Relaxed surfaces of Mg2TiNbNO5 (Pbca)

Miller indices refer to the conventional cell with roughly a = 9.6 Å, b = 9.6 Å, c = 9.6 Å. A slab's termination, or an adsorbate's site, needn't be the most stable one. Unless it was free, the lattice is the bulk crystal's, which may come from another functional.

A (111) slab (32 Mg, 16 N, 16 Nb, 80 O and 16 Ti atoms), relaxed in r2SCAN:
160
Lattice="13.4895 0 0 -6.7753 11.6933 0 0 0 25.1443" pbc="T T F"
O 1.779 0.772 7.313
O 11.716 0.967 7.477
O 0.148 3.929 7.626
O 6.819 9.694 7.584
O -3.703 9.593 7.748
O 1.421 6.82 7.793
O 8.483 7.047 7.832
N 3.114 9.999 7.85
O 3.212 3.844 7.925
O -1.631 6.918 7.897
O 0.185 9.64 7.853
O 8.545 0.785 7.995
Mg 6.67 11.647 8.203
Mg 1.704 2.646 8.259
Nb -0.195 5.711 8.299
Ti 1.699 8.746 8.255
Mg -1.742 8.971 8.268
Ti -1.442 2.684 8.421
Ti 8.145 8.798 8.413
Mg 5.041 9.067 8.44
Nb -3.832 11.504 8.433
Nb 10.231 0.06 8.481
Mg 3.282 5.768 8.467
Mg -3.371 5.893 8.497
Mg -0.019 11.671 8.458
O 6.22 2.047 8.63
N 5.435 5.002 8.563
Mg 8.383 2.631 8.72
Ti 4.718 3.151 8.781
O 8.487 4.621 8.769
Nb 7.013 5.931 8.844
O -1.916 4.533 8.91
O 3.658 7.696 9.138
O 3.39 1.605 9.208
O 10.43 2.263 9.234
O 6.387 7.748 9.188
N -1.954 11.026 9.156
N -0.098 1.896 9.423
O 5.226 10.826 9.464
O -5.212 10.929 9.487
N 0.184 5.832 10.137
O 1.431 8.756 10.098
O -1.746 8.547 10.247
N -4.85 8.467 10.411
O 7.026 0.079 10.531
O 3.092 5.509 10.502
O 3.051 11.688 10.465
O 9.963 6.07 10.575
O 5.004 3.149 10.709
N 8.095 2.847 10.802
O 1.87 3.242 10.789
O 7.034 5.732 10.777
Ti -1.592 10.681 10.912
Mg -1.711 5.046 10.979
Nb 3.142 7.749 10.994
Nb 6.526 1.858 11.085
Mg 5.007 5.122 11.126
Mg -0.059 7.775 11.148
Mg 3.321 1.9 11.243
Mg 10.102 1.884 11.2
Ti 8.683 4.666 11.171
Mg 6.699 7.835 11.221
Nb 0.243 2.067 11.302
Ti 1.487 4.981 11.313
Nb -3.31 8.005 11.279
Mg 1.672 10.513 11.317
Ti 4.833 10.834 11.281
Mg -5.151 10.461 11.412
O 6.393 9.817 11.615
O 1.642 0.779 11.679
O 11.998 1.076 11.66
N 3.548 9.413 11.724
O 4.837 0.655 11.786
O -0.342 3.847 11.884
O 10.38 3.866 11.921
O 4.837 7.005 11.866
O -3.121 10.012 11.899
O 1.664 7.015 12.074
O -0.105 9.68 12.136
O -1.55 6.778 12.242
O 8.203 4.893 12.902
O 6.758 1.991 13.008
O 4.989 4.655 13.07
O 9.774 1.659 13.245
O -3.727 7.804 13.223
O 1.816 4.666 13.278
O 6.995 7.824 13.261
N 3.105 2.257 13.42
O 1.816 11.016 13.359
O 0.26 1.854 13.529
O -5.345 10.595 13.484
O 5.011 10.891 13.465
Mg 11.804 1.209 13.732
Mg 4.981 1.158 13.827
Ti 5.166 6.69 13.831
Nb 6.41 9.604 13.843
Ti 1.82 0.837 13.863
Nb 9.963 3.666 13.865
Mg -0.045 3.835 13.924
Mg -3.449 9.787 13.945
Mg 3.332 9.771 13.902
Mg 6.712 3.896 13.996
Mg 1.646 6.548 14.018
Ti -2.029 7.005 13.973
Nb 0.127 9.813 14.06
Ti 8.245 0.99 14.232
Nb 3.511 3.922 14.151
Mg 8.364 6.625 14.165
N -1.442 8.824 14.343
O -0.381 5.939 14.367
O 4.783 8.429 14.355
O 1.649 8.522 14.435
O 10.18 5.601 14.569
O 3.561 6.162 14.642
O -0.373 11.592 14.614
N 11.503 3.204 14.733
O -3.173 11.677 14.679
O 8.399 3.124 14.897
O 5.222 2.915 15.046
N 6.469 5.838 15.007
O 11.865 0.742 15.657
O 1.427 0.845 15.681
N 6.751 9.775 15.721
O -3.777 9.408 15.91
O 3.263 10.065 15.936
N 8.607 0.645 15.989
O 0.266 3.923 15.956
O 2.995 3.975 16.007
O 8.569 7.137 16.234
Nb -0.36 5.74 16.3
O -1.834 7.05 16.376
Ti 1.935 8.52 16.364
Mg -1.73 9.04 16.424
O 0.433 9.624 16.515
Mg 10.024 5.777 16.647
N 1.218 6.669 16.582
Mg 6.672 0 16.687
Nb 10.485 0.167 16.712
Mg 1.612 2.604 16.704
Ti -1.492 2.873 16.731
Mg 3.371 5.903 16.678
Ti 8.095 8.987 16.723
Nb -3.578 11.611 16.664
Nb 6.848 5.96 16.845
Mg 13.473 0.024 16.942
Mg 8.395 2.7 16.877
Ti 4.954 2.925 16.889
Mg 4.949 9.025 16.886
O -1.892 10.886 17.149
O 8.284 4.752 17.248
O 3.441 7.827 17.22
N 3.539 1.672 17.295
O 6.469 2.031 17.291
O -1.83 4.624 17.313
O 10.356 2.078 17.396
O 5.232 4.851 17.351
O 6.505 7.742 17.518
O -0.166 1.976 17.561
O -5.063 10.704 17.668
O 4.874 10.899 17.832

A (101) slab (32 Mg, 16 N, 16 Nb, 80 O and 16 Ti atoms), relaxed in r2SCAN:
160
Lattice="9.5522 0 0 0 13.4895 0 0 0 28.9147" pbc="T T F"
O 7.938 13.325 6.296
N 7.858 5.251 7.603
O 8.6 8.516 7.627
Nb 6.88 13.379 7.663
O 5.989 1.686 7.757
Mg 7.271 3.31 7.905
O 5.88 8.297 7.88
Mg 6.962 9.919 7.881
O 6.027 11.652 7.873
Nb 7.391 6.888 8.201
O 8.94 2.878 8.941
N 7.996 0.046 9.198
O 3.545 6.79 9.233
O 3.881 9.783 9.184
O 4.025 0.185 9.346
Ti 4.809 1.782 9.317
Ti 9.435 8.884 9.259
O 1.12 10.351 9.304
Mg 4.582 11.705 9.342
Mg 9.245 4.878 9.377
Ti 4.761 8.101 9.437
O 6.152 3.667 9.545
O 1.047 13.391 9.479
N 3.514 3.147 9.614
Mg 4.591 5.058 9.614
O 6.059 6.369 9.552
O 8.107 10.163 9.569
Mg 9.35 11.89 9.583
Ti 9.413 1.259 9.724
O 8.619 7.047 9.701
O 1.285 4.958 10.571
O 1.007 8.273 10.68
Nb 2.508 9.906 10.687
O 5.939 11.77 10.827
Mg 2.425 0.006 10.897
O 5.787 1.47 10.886
Mg 2.379 6.713 10.944
N 6.206 8.669 10.871
O 1.438 1.876 11.055
Nb 7.103 3.124 11.105
Nb 2.477 3.504 11.133
O 8.264 4.742 11.184
Mg 7.162 6.725 11.193
N 3.327 11.533 11.201
Mg 7.107 13.393 11.163
O 3.542 8.411 11.338
O 8.384 1.62 11.391
Nb 7.017 10.227 11.422
O 8.548 11.93 11.445
O 3.764 5.228 11.471
O 1.359 10.177 12.504
Ti 4.666 11.983 12.538
N 6.191 3.527 12.628
Ti 0.052 5.172 12.619
O 5.744 6.399 12.648
O 1.014 13.1 12.564
O 3.554 0.254 12.74
O 3.578 3.051 12.747
Mg 0.289 8.381 12.701
Mg 5.016 8.36 12.719
Mg 0.309 1.633 12.801
O 8.344 6.963 12.815
O 8.331 9.726 12.78
Mg 5.018 1.637 12.861
O 0.972 3.647 12.94
Ti 0.003 11.541 12.948
Ti 4.755 4.847 13.006
N 1.423 6.488 12.956
O 5.748 10.4 12.987
O 6.117 13.329 13.02
O 3.547 8.335 14.094
O 3.779 11.571 14.113
O 8.335 1.619 14.171
O 8.556 4.818 14.169
Nb 2.313 13.293 14.21
Mg 2.382 10.067 14.334
N 8.148 11.986 14.277
Mg 2.391 3.316 14.41
O 3.404 5.189 14.37
Nb 7.234 6.461 14.351
O 6.148 8.179 14.545
Mg 7.161 10.052 14.504
N 1.404 1.381 14.638
Mg 7.17 3.3 14.581
Nb 2.318 6.907 14.564
Nb 7.239 0.074 14.704
O 0.997 8.549 14.746
O 1.218 11.749 14.744
O 5.773 1.797 14.802
O 6.005 5.032 14.821
O 3.435 0.038 15.895
O 3.804 2.967 15.927
Ti 4.797 8.52 15.909
Ti 9.549 1.826 15.967
N 8.129 6.879 15.958
O 8.58 9.721 15.975
O 1.221 3.641 16.135
O 1.208 6.404 16.1
Mg 4.534 11.73 16.054
Mg 9.243 11.734 16.113
Mg 4.536 5.007 16.196
Mg 9.263 4.986 16.214
O 5.974 10.316 16.168
O 5.998 13.114 16.174
O 3.808 6.969 16.267
Ti 9.5 8.195 16.296
N 3.361 9.84 16.287
O 8.538 0.267 16.351
Ti 4.886 1.385 16.376
O 8.193 3.19 16.411
O 5.788 8.139 17.443
O 1.004 1.437 17.47
Nb 2.535 3.14 17.493
O 1.168 11.747 17.524
O 6.01 4.957 17.577
N 6.225 1.834 17.714
Mg 2.39 6.642 17.721
O 1.288 8.625 17.73
Nb 7.075 9.863 17.782
Nb 2.45 10.243 17.81
Mg 2.445 13.464 17.751
O 8.114 11.491 17.86
N 3.346 4.698 18.044
Mg 7.173 6.654 17.971
O 3.766 11.897 18.029
Mg 7.127 13.361 18.018
O 3.613 1.597 18.088
Nb 7.044 3.462 18.227
O 8.545 5.094 18.234
O 8.267 8.409 18.344
O 0.933 6.321 19.214
Ti 0.139 12.108 19.191
Mg 0.202 1.477 19.332
O 1.445 3.204 19.346
Mg 4.961 8.309 19.301
N 6.038 10.221 19.301
O 3.494 6.998 19.363
O 3.401 9.701 19.37
O 8.505 13.466 19.436
Ti 4.791 5.266 19.477
Mg 0.307 8.489 19.538
Mg 4.97 1.663 19.573
O 8.432 3.016 19.611
Ti 4.744 11.585 19.598
O 5.527 13.182 19.569
O 5.671 3.584 19.731
Ti 0.118 4.484 19.656
O 6.007 6.578 19.681
N 1.556 13.321 19.717
O 0.613 10.489 19.974
Nb 2.162 6.48 20.714
O 3.526 1.715 21.041
Mg 2.59 3.448 21.034
O 3.672 5.07 21.035
Mg 2.281 10.057 21.01
O 3.563 11.681 21.158
O 0.952 4.851 21.288
N 1.694 8.116 21.312
Nb 2.672 13.477 21.251
O 1.614 0.043 22.619
